Relaxed structures from a DFT study of the etch step CCl4(g) → CCl3 (on 2 Re) + Cl (on 3 Re), where the CCl3 is held only through its Cl, with no bond from its C to the surface (CCl4 breaking its C-Cl bond) on bare Re(0001)

They can include metastable forms and reference structures, such as a clean host or a free molecule. Learned potentials proposed many of the starting structures, and made any amorphous part.

A slab (CCl4Re64), relaxed in r2SCAN+rVV10 with the first 32 atoms held:
69
Lattice="11.006 0 0 -5.503 9.5315 0 0 0 25" pbc="T T F"
Re 0 1.589 6
Re 2.752 1.589 6
Re 5.503 1.589 6
Re 8.255 1.589 6
Re -1.376 3.971 6
Re 1.376 3.971 6
Re 4.127 3.971 6
Re 6.879 3.971 6
Re -2.752 6.354 6
Re 0 6.354 6
Re 2.752 6.354 6
Re 5.503 6.354 6
Re -4.127 8.737 6
Re -1.376 8.737 6
Re 1.376 8.737 6
Re 4.127 8.737 6
Re 1.376 0.794 8.226
Re 4.127 0.794 8.226
Re 6.879 0.794 8.226
Re 9.63 0.794 8.226
Re 0 3.177 8.226
Re 2.752 3.177 8.226
Re 5.503 3.177 8.226
Re 8.255 3.177 8.226
Re -1.376 5.56 8.226
Re 1.376 5.56 8.226
Re 4.127 5.56 8.226
Re 6.879 5.56 8.226
Re -2.752 7.943 8.226
Re 0 7.943 8.226
Re 2.752 7.943 8.226
Re 5.503 7.943 8.226
Re 0.004 1.586 10.522
Re 2.751 1.579 10.54
Re 5.499 1.586 10.522
Re 8.255 1.587 10.514
Re -1.374 3.973 10.514
Re 1.375 3.975 10.514
Re 4.128 3.975 10.514
Re 6.877 3.973 10.514
Re -2.752 6.359 10.522
Re 0.003 6.352 10.514
Re 2.751 6.354 10.523
Re 5.5 6.352 10.514
Re -4.119 8.742 10.54
Re -1.384 8.742 10.54
Re 1.379 8.736 10.514
Re 4.124 8.736 10.514
Re 6.896 0.798 12.6
Re 9.613 0.798 12.6
Re -0.012 3.191 12.6
Re 2.751 3.205 12.588
Re 5.514 3.191 12.6
Re 8.254 3.177 12.618
Re -1.37 5.543 12.6
Re 6.873 5.543 12.6
Re 1.375 5.56 12.607
Re 4.128 5.56 12.607
Re 0.024 7.929 12.588
Re 2.751 7.944 12.607
Re 5.479 7.929 12.588
Re 1.355 0.806 12.655
Re 4.148 0.807 12.655
Re -2.751 7.919 12.655
Cl 1.26 0.86 15.144
Cl 4.241 0.861 15.145
Cl -2.751 7.81 15.143
C 2.752 0 15.829
Cl 2.751 0 17.558
